Relaxed structures: R3m BaTiO3(11-20) on I-42m Cu2WS4(001)

4 cells of BaTiO3(11-20) on 3 of Cu2WS4(001), with [1-10-1] along [110]; the film is strained by +1.1% and −4.6% in the plane and +2.2% along its normal. The learned potential PET-MAD placed the film on the substrate, for up to three pairs of terminations. DFT then relaxed up to 6 Å on each side of the interface, with the rest of the substrate held and the rest of the film rigid, and the same atoms of each slab alone.

The interface (28 Ba, 24 Cu, 84 O, 48 S, 28 Ti and 12 W atoms), relaxed in r2SCAN+rVV10:
224
Lattice="5.3975 5.3975 0 -10.7949 5.3975 0 0 0 53.76" pbc="T T F"
S 1.407 1.408 6.993
S -6.807 3.987 6.993
S -1.409 3.987 6.993
S 3.988 3.987 6.993
S -3.991 6.806 6.993
S 1.407 6.806 6.993
W -2.7 2.698 8.28
Cu 0 2.694 8.296
W 2.698 2.698 8.28
Cu -8.098 5.398 8.292
Cu -2.701 5.398 8.292
Cu 2.697 5.398 8.292
Cu -5.397 8.092 8.296
W -2.7 8.096 8.28
Cu 0 8.092 8.296
S -1.416 1.41 9.578
S -3.988 3.984 9.578
S 1.409 3.984 9.578
S -6.813 6.808 9.578
S -1.416 6.808 9.578
S -3.988 9.381 9.578
S 1.288 1.288 12.111
S -6.685 4.109 12.111
S -1.288 4.109 12.111
S 4.109 4.109 12.111
S -4.109 6.686 12.111
S 1.288 6.686 12.111
W 0 0 13.399
Cu -5.397 2.699 13.399
Cu 0 2.699 13.399
Cu -8.096 5.397 13.399
W -5.397 5.397 13.399
Cu -2.699 5.397 13.399
W 0 5.397 13.399
Cu 2.699 5.398 13.399
Cu -5.397 8.096 13.399
S -1.288 1.288 14.688
S -4.109 4.109 14.688
S 1.288 4.109 14.688
S -6.685 6.686 14.688
S -1.288 6.686 14.688
S -4.109 9.507 14.688
S 1.411 1.411 17.163
S -6.808 3.987 17.163
S -1.411 3.987 17.163
S 3.987 3.987 17.163
S -3.987 6.808 17.163
S 1.411 6.808 17.163
Cu -5.397 2.699 18.451
W -2.699 2.699 18.451
Cu 0 2.699 18.451
W 2.699 2.699 18.451
Cu -8.096 5.397 18.451
Cu -2.699 5.397 18.451
Cu 2.699 5.398 18.451
Cu -5.397 8.096 18.451
W -2.699 8.096 18.451
S -1.411 1.411 19.74
S -3.987 3.987 19.74
S 1.411 3.987 19.74
S -6.808 6.808 19.74
S -1.411 6.808 19.74
S -3.987 9.384 19.74
S -1.277 4.103 22.159
S 1.301 6.681 22.158
S -6.719 4.151 22.254
S -9.488 6.648 22.31
S -4.144 6.725 22.254
S -6.642 9.495 22.31
Cu -5.384 2.701 23.442
Cu -2.694 5.391 23.442
Cu -0.019 2.708 23.49
W -5.38 5.387 23.544
W -0.006 5.41 23.45
Cu 2.696 5.423 23.49
W -0.002 0.009 23.622
Cu -8.088 5.387 23.64
Cu -5.38 8.095 23.64
S -4.056 4.063 24.732
S -1.289 6.694 24.719
S -1.361 1.368 24.772
S 1.279 4.125 24.767
S -6.634 6.64 24.938
S -4.117 9.521 24.933
O 1.048 1.669 27.043
O 3.736 4.357 27.043
O -5.744 3.031 27.056
O -3.023 5.751 27.056
O -3.189 3.197 28.146
Ba 1.372 4.033 28.15
Ba -5.389 5.397 28.097
Ba -2.691 8.097 28.148
Ba -1.322 1.33 28.152
O -0.49 5.895 28.175
O -7.246 7.254 28.227
O -4.548 9.953 28.222
Ti -2.16 4.868 28.287
Ti -8.905 6.217 28.3
Ti 0.537 7.565 28.287
Ti -6.209 8.912 28.3
O 1.082 1.622 29.716
O -5.649 2.966 29.709
O -0.898 3.598 29.678
O 3.783 4.323 29.716
O -7.63 4.945 29.674
O -2.958 5.657 29.709
O 1.807 6.304 29.678
O -4.937 7.638 29.674
O -1.243 1.252 31.12
Ti -0.053 2.759 31.101
Ba -3.347 3.353 31.146
O 1.454 3.952 31.116
Ti -6.795 4.107 31.098
O -5.286 5.295 31.119
Ti 2.646 5.458 31.101
Ba -0.648 6.052 31.146
Ti -4.1 6.802 31.098
Ba -7.395 7.401 31.146
O -2.588 7.994 31.105
Ba -4.696 10.099 31.148
O -0.925 3.635 32.503
O -7.671 4.982 32.499
O 1.774 6.334 32.503
O -4.97 7.682 32.498
O 1.108 1.602 32.625
O -5.639 2.949 32.624
O 3.806 4.3 32.625
O -2.939 5.65 32.624
Ba -1.335 1.336 34.008
O -3.248 3.272 34.009
Ba 1.364 4.035 34.008
Ti -2.086 4.762 34.008
Ba -5.383 5.384 34.008
O -0.549 5.97 34.009
Ti -8.833 6.111 34.008
O -7.296 7.32 34.009
Ti 0.613 7.461 34.008
Ba -2.684 8.083 34.008
Ti -6.134 8.81 34.008
O -4.597 10.018 34.009
O 1.115 1.608 35.407
O -5.632 2.958 35.407
O 3.813 4.307 35.407
O -2.934 5.656 35.407
O -0.91 3.631 35.502
O -7.657 4.981 35.502
O 1.788 6.33 35.502
O -4.959 7.679 35.502
O -1.224 1.248 36.898
Ti -0.062 2.738 36.898
Ba -3.359 3.36 36.898
O 1.475 3.946 36.898
Ti -6.809 4.087 36.898
O -5.272 5.296 36.898
Ti 2.637 5.437 36.898
Ba -0.66 6.059 36.898
Ti -4.11 6.786 36.898
Ba -7.407 7.408 36.898
O -2.573 7.994 36.898
Ba -4.708 10.107 36.898
O -0.91 3.632 38.297
O -7.656 4.982 38.297
O 1.789 6.331 38.297
O -4.958 7.68 38.297
O 1.114 1.607 38.391
O -5.633 2.957 38.391
O 3.812 4.306 38.391
O -2.934 5.655 38.391
Ba -1.335 1.336 39.787
O -3.248 3.272 39.788
Ba 1.364 4.035 39.787
Ti -2.086 4.762 39.787
Ba -5.383 5.384 39.787
O -0.549 5.97 39.788
Ti -8.833 6.111 39.787
O -7.296 7.32 39.788
Ti 0.613 7.461 39.787
Ba -2.684 8.083 39.787
Ti -6.134 8.81 39.787
O -4.597 10.018 39.788
O 1.115 1.608 41.186
O -5.632 2.958 41.186
O 3.813 4.307 41.186
O -2.934 5.656 41.186
O -0.91 3.631 41.281
O -7.657 4.981 41.281
O 1.788 6.33 41.281
O -4.959 7.679 41.281
Ba -3.347 3.361 42.642
Ba -0.649 6.059 42.642
Ba -7.395 7.409 42.642
Ba -4.697 10.107 42.642
O -1.236 1.257 42.683
Ti -0.054 2.762 42.7
O 1.462 3.955 42.683
Ti -6.801 4.112 42.7
O -5.284 5.305 42.683
Ti 2.645 5.461 42.7
Ti -4.102 6.81 42.7
O -2.586 8.003 42.683
O 1.09 1.624 44.093
O -5.656 2.974 44.093
O -0.886 3.604 44.119
O 3.789 4.323 44.093
O -7.633 4.953 44.119
O -2.958 5.672 44.093
O 1.812 6.303 44.119
O -4.934 7.652 44.119
Ti -2.164 4.88 45.516
Ti -8.91 6.229 45.516
Ti 0.535 7.579 45.516
Ti -6.212 8.928 45.516
O -3.184 3.203 45.636
O -0.485 5.902 45.636
O -7.232 7.251 45.636
O -4.533 9.95 45.636
Ba -1.333 1.354 45.669
Ba 1.366 4.053 45.669
Ba -5.381 5.402 45.669
Ba -2.683 8.101 45.669
O 1.03 1.689 46.757
O -5.717 3.038 46.757
O 3.729 4.388 46.757
O -3.018 5.737 46.757

The strained slab of R3m BaTiO3(11-20) alone (28 Ba, 84 O and 28 Ti atoms), relaxed in r2SCAN+rVV10:
140
Lattice="5.3975 5.3975 0 -10.7949 5.3975 0 0 0 33.6" pbc="T T F"
O 1.022 1.686 6.954
O -5.725 3.035 6.954
O 3.72 4.384 6.953
O -3.026 5.733 6.954
Ba -1.319 1.327 8.06
O -3.176 3.184 8.06
Ba 1.38 4.026 8.06
Ba -5.367 5.375 8.061
O -0.477 5.883 8.059
O -7.224 7.232 8.06
Ba -2.668 8.074 8.06
O -4.525 9.931 8.06
Ti -2.155 4.862 8.172
Ti -8.902 6.211 8.172
Ti 0.544 7.561 8.172
Ti -6.203 8.91 8.172
O 1.106 1.601 9.609
O -5.641 2.95 9.608
O -0.877 3.584 9.58
O 3.805 4.299 9.608
O -7.624 4.933 9.58
O -2.942 5.649 9.608
O 1.822 6.283 9.58
O -4.925 7.632 9.58
O -1.225 1.233 11.01
Ti -0.036 2.743 11.002
Ba -3.332 3.338 11.042
O 1.474 3.932 11.01
Ti -6.783 4.092 11.002
O -5.273 5.282 11.01
Ti 2.662 5.441 11.002
Ba -0.633 6.036 11.042
Ti -4.085 6.791 11.002
Ba -7.38 7.386 11.042
O -2.574 7.98 11.01
Ba -4.681 10.084 11.043
O -0.908 3.618 12.4
O -7.655 4.968 12.4
O 1.79 6.317 12.4
O -4.956 7.666 12.4
O 1.123 1.586 12.523
O -5.624 2.935 12.523
O 3.822 4.285 12.523
O -2.925 5.634 12.523
Ba -1.319 1.321 13.909
O -3.232 3.256 13.909
Ba 1.379 4.019 13.909
Ti -2.071 4.747 13.909
Ba -5.367 5.369 13.909
O -0.534 5.955 13.909
Ti -8.818 6.096 13.909
O -7.28 7.304 13.909
Ti 0.628 7.445 13.909
Ba -2.669 8.068 13.909
Ti -6.119 8.795 13.909
O -4.582 10.003 13.909
O 1.13 1.593 15.308
O -5.617 2.942 15.308
O 3.828 4.291 15.308
O -2.918 5.641 15.308
O -0.895 3.616 15.402
O -7.642 4.965 15.402
O 1.804 6.315 15.402
O -4.943 7.664 15.402
O -1.208 1.232 16.799
Ti -0.047 2.722 16.799
Ba -3.343 3.345 16.799
O 1.49 3.931 16.799
Ti -6.793 4.072 16.799
O -5.256 5.28 16.799
Ti 2.652 5.421 16.799
Ba -0.644 6.043 16.799
Ti -4.095 6.771 16.799
Ba -7.391 7.393 16.799
O -2.558 7.979 16.799
Ba -4.693 10.091 16.799
O -0.894 3.617 18.197
O -7.641 4.966 18.197
O 1.804 6.316 18.197
O -4.942 7.665 18.197
O 1.129 1.592 18.292
O -5.618 2.941 18.292
O 3.828 4.291 18.292
O -2.919 5.64 18.292
Ba -1.319 1.321 19.688
O -3.232 3.256 19.688
Ba 1.379 4.019 19.688
Ti -2.071 4.747 19.688
Ba -5.367 5.369 19.688
O -0.534 5.955 19.688
Ti -8.818 6.096 19.688
O -7.28 7.304 19.688
Ti 0.628 7.445 19.688
Ba -2.669 8.068 19.688
Ti -6.119 8.795 19.688
O -4.582 10.003 19.688
O 1.13 1.593 21.087
O -5.617 2.942 21.087
O 3.828 4.291 21.087
O -2.918 5.641 21.087
O -0.895 3.616 21.181
O -7.642 4.965 21.181
O 1.804 6.315 21.181
O -4.943 7.664 21.181
Ba -3.332 3.345 22.542
Ba -0.633 6.044 22.542
Ba -7.38 7.393 22.542
Ba -4.681 10.092 22.542
O -1.221 1.241 22.584
Ti -0.039 2.747 22.601
O 1.478 3.94 22.584
Ti -6.786 4.096 22.601
O -5.269 5.289 22.584
Ti 2.66 5.446 22.601
Ti -4.087 6.795 22.601
O -2.57 7.988 22.584
O 1.106 1.609 23.993
O -5.641 2.958 23.993
O -0.871 3.588 24.02
O 3.804 4.308 23.993
O -7.618 4.938 24.02
O -2.942 5.657 23.993
O 1.828 6.287 24.02
O -4.919 7.637 24.02
Ti -2.148 4.864 25.416
Ti -8.895 6.214 25.416
Ti 0.55 7.563 25.416
Ti -6.196 8.912 25.416
O -3.168 3.188 25.537
O -0.47 5.886 25.537
O -7.216 7.236 25.537
O -4.518 9.934 25.537
Ba -1.318 1.338 25.57
Ba 1.381 4.037 25.57
Ba -5.366 5.386 25.57
Ba -2.667 8.085 25.57
O 1.045 1.674 26.658
O -5.702 3.023 26.658
O 3.744 4.372 26.658
O -3.003 5.722 26.658
